Relaxed surfaces of C7Nb8Zr3 (P-3m1)

Miller indices refer to the conventional cell with roughly a = 3.2 Å, c = 28.1 Å. A slab's termination, or an adsorbate's site, needn't be the most stable one. Unless it was free, the lattice is the bulk crystal's, which may come from another functional.

A (10-16) slab (35 C, 40 Nb and 15 Zr atoms), relaxed in r2SCAN:
90
Lattice="3.1964 0 0 0 32.5723 0 0 0 25.1261" pbc="T T F"
C 1.598 18.578 7.603
Nb 0 19.96 7.649
C 1.598 0.61 7.729
C 0 9.59 7.66
Nb 1.598 10.977 7.705
C 1.598 15.104 7.713
Zr 0 16.839 7.729
Nb 0 1.996 7.776
C 0 6.123 7.785
Zr 1.598 7.858 7.794
C 0 24.099 7.821
Nb 1.598 25.558 7.9
C 1.598 29.711 7.857
Zr 0 31.451 7.864
Nb 0 13.705 8.046
Nb 1.598 4.726 8.119
Nb 1.598 22.621 8.1
Nb 0 28.32 8.187
Nb 0 9.587 9.942
Nb 1.598 18.564 9.875
Nb 1.598 0.607 10.012
C 0 17.094 9.999
C 1.598 8.117 10.07
Zr 1.598 15.412 10.119
Nb 0 24.198 10.126
C 0 31.711 10.141
C 1.598 4.703 10.23
Zr 0 6.437 10.191
C 0 13.68 10.157
C 1.598 22.666 10.246
C 0 28.295 10.296
Zr 1.598 30.029 10.261
Nb 0 3.207 10.448
Nb 1.598 12.186 10.377
Nb 0 21.135 10.373
Nb 1.598 26.802 10.529
Nb 0 17.159 12.215
Nb 1.598 8.182 12.292
C 1.598 15.684 12.419
Nb 1.598 22.802 12.423
Nb 0 31.774 12.362
C 0 6.705 12.498
Zr 0 13.971 12.49
C 0 3.282 12.628
Zr 1.598 4.994 12.563
C 1.598 12.261 12.557
C 0 21.28 12.563
Zr 0 28.589 12.636
C 1.598 30.299 12.569
Nb 1.598 19.758 12.703
C 1.598 26.876 12.707
Nb 1.598 1.806 12.834
Nb 0 10.786 12.764
Nb 0 25.401 12.911
Nb 1.598 15.758 14.597
Nb 0 6.781 14.678
Nb 1.598 30.374 14.749
C 0 14.265 14.83
Nb 0 21.425 14.753
Zr 0 3.551 14.935
C 1.598 5.285 14.896
Zr 1.598 12.531 14.865
C 1.598 19.893 14.88
C 0 10.849 14.985
Nb 0 18.362 15
Zr 1.598 27.148 15.007
C 0 28.88 14.969
C 1.598 1.87 15.056
Nb 1.598 9.38 15.114
C 0 25.466 15.127
Nb 0 0.401 15.184
Nb 1.598 23.996 15.251
Nb 0 14.24 16.939
Nb 1.598 5.262 17.007
Nb 1.598 19.939 17.026
Nb 0 28.855 17.08
Nb 1.598 17.002 17.226
Zr 1.598 2.13 17.332
C 0 3.864 17.341
Zr 0 11.109 17.262
C 1.598 12.849 17.269
C 0 18.461 17.305
Nb 0 7.992 17.35
C 1.598 9.378 17.397
Zr 0 25.721 17.397
C 1.598 27.456 17.413
Nb 1.598 31.583 17.421
C 0 0.397 17.466
Nb 0 22.6 17.477
C 1.598 23.982 17.523

A (0001) slab (7 C, 8 Nb and 3 Zr atoms), relaxed in r2SCAN with the first 11 atoms held:
18
Lattice="3.1964 0 0 -1.5982 2.7682 0 0 0 40.542" pbc="T T F"
Nb 0 1.845 12.428
C 0 0 13.582
Zr 1.598 0.923 15.036
C 0 1.845 16.485
Nb 0 0 17.644
Nb 1.598 0.923 20.125
C 0 1.845 21.285
Zr 0 0 22.735
C 1.598 0.923 24.185
Nb 0 1.845 25.345
Nb 0 0 27.826
Nb 0 1.845 7.53
C 0 0 8.709
Nb 1.598 0.923 9.929
C 1.598 0.923 28.969
Zr 0 1.845 30.42
C 0 0 31.904
Nb 1.598 0.923 32.974

A (10-13) slab (28 C, 32 Nb and 12 Zr atoms), relaxed in r2SCAN with the first 30 atoms held:
72
Lattice="3.1964 0 0 1.5982 29.2243 0 0 0 26.2724" pbc="T T F"
Nb 1.598 15.672 10.99
C 3.196 6.391 11.126
Nb 3.196 26.214 11.227
Nb 1.598 23.577 11.408
C 3.196 14.298 11.545
Zr 1.598 4.74 11.599
Zr 1.598 12.646 12.018
C 3.196 22.207 11.964
C 3.196 3.084 12.071
Zr 1.598 20.551 12.436
C 3.196 10.993 12.49
Nb 1.598 1.714 12.627
Nb 1.598 28.301 12.808
C 3.196 18.9 12.909
Nb 1.598 9.619 13.045
Nb 3.196 6.978 13.225
C 3.196 26.864 13.345
Nb 1.598 17.526 13.464
Nb 3.196 14.886 13.644
C 1.598 5.604 13.78
Nb 1.598 25.428 13.881
Nb 3.196 22.79 14.062
C 1.598 13.511 14.199
Zr 3.196 3.953 14.253
C 1.598 21.421 14.618
C 1.598 2.297 14.725
Zr 3.196 11.859 14.672
C 1.598 10.207 15.144
Zr 3.196 19.765 15.09
Nb 3.196 0.928 15.282
Nb 3.196 0.535 7.901
C 3.196 28.379 8.035
Nb 3.196 8.53 8.272
C 1.598 7.205 8.386
Nb 3.196 16.42 8.656
Nb 1.598 27.046 8.677
C 1.598 15.088 8.759
Nb 3.196 24.375 8.923
Zr 3.196 5.607 8.956
C 1.598 23.028 9.21
C 1.598 3.92 9.362
Zr 3.196 13.5 9.358
C 1.598 11.822 9.77
Zr 3.196 21.401 9.788
Nb 3.196 2.616 9.94
C 1.598 19.741 10.173
Nb 3.196 29.099 10.253
Nb 3.196 10.526 10.357
Nb 1.598 7.776 10.641
C 1.598 27.63 10.749
Nb 3.196 18.433 10.776
Nb 3.196 27.446 15.48
Nb 3.196 8.822 15.63
C 1.598 18.156 15.576
Nb 1.598 6.067 15.915
C 1.598 26.031 16.041
Nb 3.196 16.758 16.062
Nb 1.598 13.979 16.341
Nb 3.196 24.622 16.366
C 3.196 4.772 16.507
Nb 1.598 21.906 16.689
Zr 1.598 3.094 16.91
C 3.196 12.676 16.915
Zr 1.598 10.988 17.317
C 3.196 20.656 17.34
C 3.196 1.496 17.508
Nb 1.598 0.167 17.63
Zr 1.598 18.95 17.741
C 3.196 9.39 17.886
Nb 1.598 8.064 17.997
C 3.196 17.343 18.305
Nb 1.598 16.014 18.419
